Relaxed point defects in Bi2GeS4 (R-3m)

Each is one defect in a periodic cell, named by the atoms that it adds and removes. Nearby atoms may have rearranged, and its site needn't be the most stable one. Unless it was free, the lattice is the bulk crystal's, which may come from another functional.

Ge in place of one S atom (Bi14Ge8S27, charge -1, atomic moments summing to 0.7 μB), loosely relaxed in r2SCAN+rVV10:
49
Lattice="-9.8986 3.429 0 -1.9797 10.287 0 0 -4.572 -12.516" pbc="T T T"
Ge -1.967 -1.245 -12.503
Ge -7.817 2.266 -12.489
Ge -3.888 2.352 -12.509
Ge -9.962 5.626 -12.464
Ge -5.976 5.782 -12.501
S -7.902 -0.001 -11.069
S -5.979 3.377 -11.091
S -1.962 3.389 -11.079
S -9.94 3.515 -11.085
S -7.862 6.843 -11.102
S -3.987 6.903 -11.074
S -3.942 0.025 -11.016
Bi -1.993 1.144 -9.168
Bi -5.942 1.157 -9.175
Bi -7.916 4.576 -9.163
Bi -5.96 8.008 -9.175
Bi -9.919 1.084 -8.88
Bi -3.886 4.616 -8.881
Bi -9.95 8.014 -8.839
S -2.016 -1.103 -7.633
S -7.887 2.343 -7.64
S -3.995 2.267 -7.631
S -9.861 5.655 -7.608
S -5.978 5.732 -7.634
S -7.86 9.17 -7.63
Ge -1.967 5.739 -7.14
S -9.93 10.237 -4.956
S -3.998 -0.016 -4.906
S -9.913 3.404 -4.919
S -5.938 3.427 -4.906
S -1.999 3.453 -4.948
S -3.938 6.827 -4.94
S -7.937 6.89 -4.915
Bi -5.937 1.128 -3.43
Bi -1.978 1.124 -3.43
Bi -7.918 4.568 -3.43
Bi -3.945 4.565 -3.421
Bi -9.897 8.001 -3.417
Bi -5.969 7.999 -3.411
Bi -1.985 7.989 -3.428
S -3.979 2.254 -1.579
S -7.934 2.376 -1.556
S -9.953 5.669 -1.557
S -5.981 5.71 -1.553
S -1.998 5.731 -1.55
S -7.902 9.127 -1.608
S -3.913 9.14 -1.583
Ge -9.874 3.442 -0.037
Ge -6.067 3.434 -0.003

Ge in place of one Bi atom (Bi13Ge8S28, charge +1), loosely relaxed in r2SCAN+rVV10:
49
Lattice="-9.8986 3.429 0 -1.9797 10.287 0 0 -4.572 -12.516" pbc="T T T"
Ge -2.146 -1.175 -12.46
Ge -5.924 5.726 -12.502
Ge -5.902 -1.149 -12.44
Ge -9.981 5.663 -12.436
S -4.015 -0.085 -11.095
S -5.969 3.45 -11
S -7.901 6.907 -10.969
S -4.021 6.909 -10.989
S -7.837 0.004 -10.948
S -1.97 3.04 -10.734
S -10.203 3.659 -10.733
Bi -5.881 1.119 -9.125
Bi -9.876 1.233 -9.138
Bi -7.865 4.584 -9.088
Bi -3.894 4.591 -9.108
Bi -5.926 8.037 -9.139
Bi -9.893 8.069 -9.112
Ge -1.702 1.326 -9.01
S -1.945 -0.729 -7.876
S -3.594 2.15 -7.848
S -9.997 5.674 -7.673
S -7.856 2.284 -7.642
S -5.894 5.726 -7.619
S -2.003 5.8 -7.641
S -7.936 9.153 -7.624
S -4.008 -0.008 -4.898
S -5.916 3.344 -4.924
S -9.921 3.394 -4.901
S -2.016 3.455 -4.892
S -4.009 6.849 -4.925
S -8 6.85 -4.902
S -9.91 10.223 -4.857
Bi -7.946 4.52 -3.454
Bi -3.965 4.557 -3.488
Bi -5.97 8.003 -3.451
Bi -5.948 1.121 -3.406
Bi -1.998 1.118 -3.436
Bi -9.897 7.994 -3.408
Bi -2.015 7.982 -3.393
S -8.04 2.297 -1.543
S -3.955 2.277 -1.495
S -9.886 5.527 -1.494
S -2.052 5.732 -1.467
S -7.92 9.075 -1.477
S -3.973 9.141 -1.513
S -6.025 5.798 -1.431
Ge -9.859 3.511 -0.189
Ge -3.921 6.792 -0.013
Ge -7.718 6.883 -0.04

Ge in place of one Bi atom (Bi13Ge8S28, charge -1), loosely relaxed in r2SCAN+rVV10:
49
Lattice="-9.8986 3.429 0 -1.9797 10.287 0 0 -4.572 -12.516" pbc="T T T"
Ge -8.026 2.314 -12.452
Ge -5.942 5.72 -12.508
Ge -5.86 -1.059 -12.447
Ge -1.967 5.603 -12.446
S -1.97 3.512 -11.054
S -7.907 0.01 -11.001
S -4.009 -0.01 -11.048
S -9.833 3.377 -11.045
S -5.934 3.427 -11.005
S -7.909 6.87 -11.004
S -3.945 6.855 -11
Bi -5.89 1.136 -9.095
Bi -9.909 1.199 -9.099
Bi -3.942 4.534 -9.099
Bi -7.966 4.595 -9.105
Bi -9.929 7.97 -9.098
Bi -5.911 8.037 -9.109
Ge -1.983 1.154 -9.009
S -1.97 -0.974 -7.697
S -3.819 2.217 -7.684
S -10.01 5.658 -7.684
S -7.892 2.309 -7.632
S -5.929 5.733 -7.649
S -1.975 5.73 -7.63
S -7.911 9.136 -7.629
S -3.973 -0.013 -4.879
S -9.894 3.427 -4.883
S -5.956 3.434 -4.886
S -1.976 3.401 -4.897
S -7.939 6.817 -4.887
S -3.994 6.857 -4.905
S -9.904 10.307 -4.902
Bi -5.95 1.134 -3.397
Bi -1.978 1.149 -3.396
Bi -7.919 4.566 -3.391
Bi -3.965 4.58 -3.412
Bi -9.907 7.986 -3.408
Bi -5.941 7.99 -3.402
Bi -1.974 7.998 -3.41
S -7.972 2.223 -1.524
S -3.934 2.279 -1.508
S -5.874 5.69 -1.531
S -1.978 5.71 -1.509
S -9.927 5.795 -1.538
S -3.993 9.122 -1.509
S -7.938 9.177 -1.508
Ge -1.954 3.417 -0.009
Ge -3.999 6.839 -0.007
Ge -9.902 10.32 -0.019

Bi in place of one Ge atom (Bi33Ge15S64, charge +1), relaxed in r2SCAN+rVV10:
112
Lattice="7.9189 -4.572 -12.516 0 9.144 -12.516 7.9189 4.572 12.516" pbc="T T T"
S 7.912 4.566 -20.143
S 7.924 2.316 -17.423
S 5.962 5.712 -17.425
S 9.887 5.713 -17.424
Bi 7.926 0.024 -15.975
Bi 3.985 6.847 -15.975
Bi 11.864 6.849 -15.974
Bi 5.948 3.433 -15.933
Bi 9.903 3.43 -15.93
Bi 7.927 6.858 -15.931
S 7.913 -2.225 -14.071
S 2.026 7.983 -14.074
S 13.81 7.979 -14.07
S 5.934 1.147 -14.022
S 9.896 1.151 -14.024
S 3.956 4.577 -14.023
S 7.915 4.579 -14.022
S 11.876 4.579 -14.023
S 5.937 8.009 -14.023
S 9.892 8.008 -14.024
Bi 7.917 -4.571 -12.517
Ge 9.938 -1.07 -12.511
Ge 3.958 2.287 -12.516
Ge 7.92 2.295 -12.51
Ge 2.024 5.639 -12.514
Ge 13.814 5.645 -12.52
Ge 5.944 5.713 -12.51
Ge 9.891 5.715 -12.511
S 7.92 0.004 -11.012
S 5.94 3.425 -11.009
S 9.9 3.424 -11.01
S 3.97 6.85 -11.011
S 7.92 6.855 -11.009
S 11.873 6.851 -11.009
Bi 7.912 -2.268 -9.075
Bi 5.934 1.146 -9.102
Bi 9.885 1.146 -9.103
Bi 3.956 4.576 -9.104
Bi 7.912 4.573 -9.106
Bi 11.866 4.575 -9.101
Bi 1.986 7.992 -9.074
Bi 5.932 7.998 -9.102
Bi 9.891 7.997 -9.101
Bi 13.834 7.994 -9.074
S 5.927 -1.143 -7.611
S 9.897 -1.143 -7.611
S 3.95 2.279 -7.632
S 7.911 2.283 -7.627
S 11.873 2.278 -7.632
S 1.976 5.701 -7.61
S 5.935 5.708 -7.627
S 9.89 5.709 -7.625
S 13.848 5.699 -7.609
S 3.962 9.139 -7.61
S 7.913 9.142 -7.631
S 11.861 9.141 -7.609
S 3.973 0.006 -4.908
S 7.923 0.005 -4.887
S 11.873 0.008 -4.907
S 1.988 3.447 -4.908
S 5.945 3.439 -4.891
S 9.9 3.439 -4.89
S 13.858 3.445 -4.907
S 3.961 6.868 -4.885
S 7.924 6.864 -4.89
S 11.887 6.868 -4.886
S 5.938 10.288 -4.907
S 9.909 10.289 -4.907
Bi 9.902 1.149 -3.415
Bi 2.002 1.152 -3.444
Bi 5.945 1.151 -3.415
Bi 13.85 1.153 -3.444
Bi 3.969 4.572 -3.416
Bi 7.923 4.573 -3.411
Bi 11.878 4.571 -3.414
Bi 5.949 8.001 -3.415
Bi 9.901 8 -3.415
Bi 7.923 11.415 -3.442
S 3.963 2.297 -1.508
S 7.915 2.292 -1.508
S 11.867 2.298 -1.507
S 5.935 5.722 -1.507
S 9.894 5.722 -1.507
S 7.916 9.143 -1.506
Ge 4.044 0.004 -0.008
Ge 7.918 0.001 -0.001
Ge 11.794 0.006 0.011
Ge 5.944 3.433 -0.007
Ge 9.892 3.436 -0.007
Ge 13.814 3.508 -0.009
Ge 3.958 6.859 -0.001
Ge 7.916 6.853 -0.007
S 5.941 1.138 1.506
S 9.9 1.138 1.506
S 3.959 4.568 1.505
S 7.92 4.568 1.505
S 11.878 4.571 1.506
S 5.939 7.997 1.507
S 9.902 7.997 1.505
S 2.027 1.168 1.551
S 13.807 1.161 1.557
S 7.92 11.373 1.554
Bi 7.907 2.29 3.415
Bi 5.932 5.716 3.414
Bi 9.888 5.714 3.415
Bi 3.972 2.297 3.457
Bi 11.85 2.299 3.458
Bi 7.91 9.123 3.457
S 5.949 3.434 4.908
S 9.871 3.434 4.907
S 7.91 6.832 4.907
S 7.924 4.58 7.625
